Relaxed structures from a DFT study of interstitial F in amorphous InGaZnO4 of low density (4.75 g/cm³)

They can include metastable forms and reference structures, such as a clean host or a free molecule. Learned potentials proposed many of the starting structures, and made any amorphous part.

A periodic cell (FGa24In24O96Zn24, charge -1), relaxed in r2SCAN:
169
Lattice="13.7357 0 0 0 13.7357 0 0 0 13.7357" pbc="T T T"
Ga 9.744 1.914 0.083
O 13.087 3.187 0.098
O 4.71 4.974 0.058
Ga 9.421 5.144 0.131
O 7.927 1.309 0.244
O 9.192 9.667 0.202
Ga 13.111 11.652 0.174
O 6.623 7.493 0.334
O 9.121 12.547 0.381
Ga 6.329 5.702 0.51
Zn 2.708 9.38 0.495
O 10.208 3.569 0.812
O 6.408 11.918 0.809
Zn 5.188 8.488 0.897
O 11.975 12.896 0.909
In 1.378 3.333 0.993
Zn 8.334 8.128 1.012
O 1.006 11.565 1.002
In 4.261 1.894 1.103
O 1.9 5.448 1.087
O 9.171 6.431 1.412
O 0.996 8.852 1.36
Ga 12.024 3.844 1.501
Zn 2.043 13.22 1.51
O 4.01 13.527 1.458
O 0.649 0.926 1.58
In 8.324 11.026 1.575
In 0.123 6.359 1.657
O 11.768 5.648 1.786
O 4.136 9.609 1.946
O 9.915 1.081 2.002
Zn 7.894 0.877 2.197
Ga 10.748 13.226 2.285
O 2.797 2.746 2.378
O 0.103 4.17 2.435
O 6.387 5.406 2.35
O 7.725 9.302 2.543
Zn 5.461 12.341 2.575
Ga 10.319 6.104 2.824
O 5.334 2.658 2.885
O 8.137 2.716 2.888
In 0.903 10.456 2.852
O 9.781 11.798 2.935
O 11.692 2.83 3.042
Ga 6.751 3.798 3.144
O 6.664 13.681 3.23
Zn 3.729 4.003 3.314
Zn 0.099 0.158 3.36
Ga 9.888 2.726 3.429
O 13.72 7.081 3.529
O 12.699 10.159 3.515
O 1.504 12.539 3.457
O 12.002 13.183 3.698
O 10.486 7.621 3.819
Ga 4.031 9.641 3.769
O 9.731 4.696 3.925
Zn 12.31 8.342 3.859
In 5.896 6.604 4.025
Zn 8.705 8.681 4.033
O 4.61 11.401 4.028
Zn 5.546 1.086 4.229
In 13.373 3.284 4.197
O 4.159 5.432 4.323
O 2.244 9.917 4.384
In 11.132 11.164 4.396
O 7.813 7.009 4.611
O 4.633 8.137 4.632
O 10.02 1.64 4.932
O 6.809 4.533 4.905
O 3.789 0.53 4.957
O 13.623 1.382 4.988
In 2.971 12.332 4.957
Zn 11.649 0.593 5.197
Ga 8.558 5.359 5.226
Ga 0.064 6.563 5.296
O 9.782 9.726 5.355
Zn 3.419 6.726 5.525
O 13.61 4.731 5.589
O 12.515 7.769 5.838
O 1.631 7.313 5.87
O 5.712 1.92 6.041
In 10.529 7.885 6.21
Zn 1.737 9.629 6.311
O 11.293 11.878 6.289
Ga 6.633 3.434 6.443
Ga 3.846 1.495 6.51
O 9.486 6.173 6.595
O 8.477 3.7 6.664
O 2.463 11.433 6.73
Zn 0.394 0.912 6.846
In 9.783 2.116 6.907
O 11.488 0.81 7.155
Zn 10.103 10.647 7.24
O 2.399 0.575 7.407
Zn 13.2 4.111 7.399
O 3.45 2.946 7.516
O 3.623 6.306 7.45
O 11.243 3.597 7.61
O 13.626 12.958 7.696
Ga 11.803 12.808 7.848
O 6.128 4.216 7.997
In 1.727 7.002 7.993
O 10.147 8.91 8.004
O 1.164 9.008 7.999
O 0.078 2.385 8.192
In 9.772 4.986 8.236
O 13.725 5.77 8.201
In 1.77 12.432 8.434
In 4.132 4.677 8.555
O 10.264 12.007 8.655
O 9.579 1.684 8.966
In 2.1 2.176 9.008
In 11.79 1.993 9.071
O 10.965 6.257 9.372
O 2.331 4.245 9.593
F 12.521 10.153 9.563
Ga 6.801 3.862 9.708
Ga 12.75 5.984 9.731
In 11.127 8.502 9.712
O 8.519 4.484 9.808
O 11.843 13.696 9.891
O 1.593 0.299 10.044
O 1.693 11.118 10.02
O 1.895 7.234 10.069
In 0.739 9.16 10.059
O 6.843 2.056 10.287
Ga 10.302 12.627 10.348
Ga 8.633 1.554 10.513
O 5.251 4.514 10.452
O 12.892 7.683 10.495
O 11.61 3.313 10.602
Ga 1.653 5.555 10.733
Zn 13.546 13.724 10.75
O 3.585 1.942 10.784
O 13.638 5.094 11.095
O 8.854 13.543 11.139
Zn 5.341 1.165 11.231
Zn 9.969 4.175 11.154
O 10.568 8.485 11.695
Zn 13.048 3.418 11.849
O 10.669 11.521 11.787
Ga 2.224 1.166 11.877
O 0.363 1.656 11.892
O 9.001 2.626 12.02
In 4.108 3.724 12.036
In 1.797 11.551 12.035
O 5.79 13.203 11.985
O 2.645 5.183 12.183
O 0.846 9.635 12.16
Zn 11.702 6.953 12.296
O 10.443 5.525 12.426
O 13.616 12.694 12.456
O 2.71 13.344 12.711
Ga 10.546 9.932 12.771
O 11.138 1.07 12.968
O 5.404 2.279 13.033
Zn 7.224 2.887 12.987
O 3.442 10.707 13.029
In 7.569 13.186 12.976
Zn 10.662 12.955 13.061
O 2.698 2.43 13.332
In 4.543 12.349 13.444
O 7.653 4.687 13.481
Ga 13.686 8.865 13.54
O 13.126 7.155 13.56
In 13.107 0.943 13.671
Ga 3.184 6.08 13.695
O 3.64 7.783 13.668
O 12.216 10.06 13.727

A periodic cell (FGa24In24O96Zn24, charge -1), relaxed in HSE06:
169
Lattice="13.7357 0 0 0 13.7357 0 0 0 13.7357" pbc="T T T"
O 4.695 4.995 0.049
Ga 9.75 1.903 0.093
O 13.098 3.184 0.107
Ga 9.405 5.131 0.136
O 7.938 1.292 0.244
O 9.201 9.666 0.175
Ga 13.136 11.656 0.182
O 6.618 7.481 0.327
O 9.117 12.534 0.362
Ga 6.317 5.697 0.518
Zn 2.696 9.388 0.502
O 10.215 3.565 0.798
Zn 5.161 8.482 0.832
O 6.411 11.914 0.802
O 11.983 12.887 0.909
In 1.386 3.366 0.98
O 1.857 5.474 1.034
Zn 8.331 8.128 0.992
In 4.244 1.893 1.095
O 1.002 11.561 1.052
O 9.175 6.428 1.406
O 0.976 8.868 1.358
O 4.004 13.534 1.436
Ga 12.024 3.841 1.497
O 0.639 0.9 1.598
In 8.348 11.015 1.554
Zn 2.043 13.207 1.565
In 0.101 6.369 1.65
O 11.766 5.639 1.794
O 4.125 9.56 1.95
O 9.922 1.068 2.006
Zn 7.908 0.878 2.208
O 2.806 2.775 2.349
Ga 10.762 13.22 2.285
O 0.109 4.163 2.432
O 6.361 5.4 2.361
O 7.756 9.31 2.526
Zn 5.483 12.337 2.57
Ga 10.314 6.106 2.82
O 5.339 2.648 2.886
O 8.146 2.729 2.871
In 0.891 10.445 2.879
O 9.797 11.786 2.919
O 11.679 2.852 3.046
Ga 6.752 3.794 3.145
O 6.673 13.679 3.239
Zn 3.759 3.987 3.327
Zn 0.098 0.143 3.385
Ga 9.883 2.75 3.447
O 13.704 7.072 3.521
O 1.511 12.53 3.497
O 12.699 10.157 3.557
O 11.992 13.181 3.708
O 10.472 7.618 3.816
Ga 4.026 9.623 3.765
O 9.719 4.711 3.93
Zn 12.298 8.333 3.874
In 5.887 6.588 4.042
Zn 8.691 8.673 4.039
O 4.602 11.386 4.011
Zn 5.562 1.08 4.25
In 13.367 3.284 4.181
O 4.173 5.413 4.353
O 2.244 9.906 4.394
In 11.121 11.164 4.4
O 7.789 7.004 4.628
O 4.634 8.126 4.63
O 10.011 1.671 4.95
O 6.822 4.514 4.907
O 3.808 0.519 4.983
O 13.611 1.397 4.985
In 2.998 12.33 4.962
Zn 11.632 0.611 5.191
Ga 8.554 5.365 5.237
Ga 0.052 6.544 5.287
O 9.779 9.719 5.36
Zn 3.425 6.714 5.545
O 13.573 4.717 5.575
O 12.493 7.734 5.837
O 1.622 7.248 5.875
O 5.726 1.912 6.065
In 10.523 7.891 6.22
Zn 1.761 9.673 6.336
O 11.266 11.883 6.282
Ga 3.859 1.489 6.529
Ga 6.64 3.432 6.452
O 9.482 6.183 6.604
O 8.478 3.705 6.674
O 2.488 11.468 6.741
Zn 0.38 0.924 6.852
In 9.785 2.135 6.923
O 11.484 0.82 7.156
Zn 10.074 10.655 7.244
O 2.398 0.59 7.413
Zn 13.189 4.115 7.397
O 3.463 2.941 7.525
O 3.632 6.31 7.477
O 11.228 3.605 7.636
O 13.621 12.952 7.678
Ga 11.797 12.814 7.83
O 6.125 4.214 7.998
In 1.73 6.996 7.987
O 10.159 8.915 8.006
O 1.196 8.999 7.998
O 0.068 2.389 8.196
In 9.776 5.009 8.245
O 0.002 5.764 8.207
In 1.761 12.458 8.434
In 4.136 4.675 8.557
O 10.27 12.019 8.653
O 9.575 1.675 8.964
In 2.095 2.184 8.998
In 11.782 1.994 9.075
O 10.981 6.265 9.369
F 12.537 10.148 9.54
O 2.333 4.24 9.574
Ga 6.804 3.868 9.704
Ga 12.767 6.004 9.729
In 11.141 8.505 9.704
O 8.523 4.485 9.798
O 11.847 13.709 9.892
O 1.578 0.324 10.026
In 0.757 9.16 10.05
O 1.702 11.126 10.002
O 1.887 7.224 10.058
O 6.844 2.063 10.283
Ga 10.306 12.642 10.34
O 5.253 4.508 10.449
Ga 8.627 1.551 10.509
O 12.904 7.702 10.474
O 11.606 3.286 10.616
Ga 1.656 5.543 10.714
O 3.582 1.953 10.787
Zn 13.543 13.725 10.772
O 13.642 5.09 11.082
O 8.853 13.543 11.131
Zn 5.337 1.165 11.222
Zn 9.969 4.161 11.16
O 10.577 8.505 11.674
Zn 13.053 3.413 11.848
O 10.676 11.537 11.775
Ga 2.226 1.17 11.871
O 0.367 1.645 11.913
O 8.996 2.611 12.02
In 4.116 3.724 12.035
In 1.824 11.547 12.009
O 5.806 13.209 11.989
O 2.655 5.172 12.157
O 0.86 9.639 12.152
Zn 11.66 6.961 12.316
O 10.406 5.531 12.426
O 13.656 12.687 12.47
O 2.751 13.335 12.639
Ga 10.555 9.948 12.751
O 11.154 1.067 12.996
O 5.394 2.286 13.043
Zn 7.227 2.87 13
O 3.444 10.725 13.044
In 7.576 13.181 12.97
Zn 10.674 12.952 13.071
O 2.689 2.431 13.333
In 4.549 12.362 13.431
O 7.638 4.67 13.509
Ga 13.685 8.876 13.528
O 13.092 7.181 13.571
O 3.608 7.793 13.62
In 13.122 0.945 13.688
Ga 3.167 6.089 13.661
O 12.226 10.078 13.703
